Relaxed surfaces of LaSSe (P21/c)

Miller indices refer to the conventional cell with roughly a = 9.4 Å, b = 4.2 Å, c = 8.4 Å, beta = 116.5°. A slab's termination, or an adsorbate's site, needn't be the most stable one. Unless it was free, the lattice is the bulk crystal's, which may come from another functional.

A (100) slab (8 La, 8 S and 8 Se atoms), relaxed in r2SCAN:
24
Lattice="4.1817 0 0 0 8.3901 0 0 0 30.2251" pbc="T T F"
S 0.955 3.103 7.777
S 1.136 7.298 7.777
La 2.928 1.092 8.534
La 3.345 5.287 8.534
Se 0.715 0.994 10.883
Se 2.866 3.216 10.926
Se 1.376 5.189 10.883
Se 3.406 7.411 10.926
La 0.934 3.141 13.312
La 1.157 7.336 13.312
S 3.112 1.061 13.99
S 3.161 5.256 13.99
S 1.07 3.15 16.235
S 1.021 7.345 16.235
La 3.248 1.07 16.913
La 3.025 5.265 16.913
Se 1.316 0.995 19.299
Se 3.467 3.218 19.342
Se 0.775 5.19 19.299
Se 2.805 7.413 19.342
La 1.254 3.119 21.691
La 0.837 7.315 21.691
S 3.226 1.109 22.448
S 3.046 5.304 22.448

A (001) slab (8 La, 8 S and 8 Se atoms), relaxed in r2SCAN:
24
Lattice="4.1817 0 0 0 9.4003 0 0 0 29.7758" pbc="T T F"
Se 3.765 1.694 8.014
S 3.101 7.081 8.053
La 3.024 4.574 9.322
La 1.033 8.566 9.255
Se 0.835 2.383 9.94
S 0.979 6.032 10.791
S 3.06 9.028 11.539
Se 2.818 3.282 12.156
La 3.21 6.435 12.931
La 0.889 1.093 13.073
Se 1.334 4.202 13.903
S 1.037 7.922 14.46
S 3.128 1.426 15.316
Se 3.425 5.146 15.873
La 2.98 8.255 16.702
La 1.119 2.914 16.845
Se 0.727 6.066 17.62
S 0.97 0.321 18.237
S 3.07 3.317 18.985
Se 2.926 6.965 19.836
La 3.124 0.782 20.521
La 0.933 4.775 20.454
S 1.01 2.268 21.723
Se 1.674 7.654 21.762
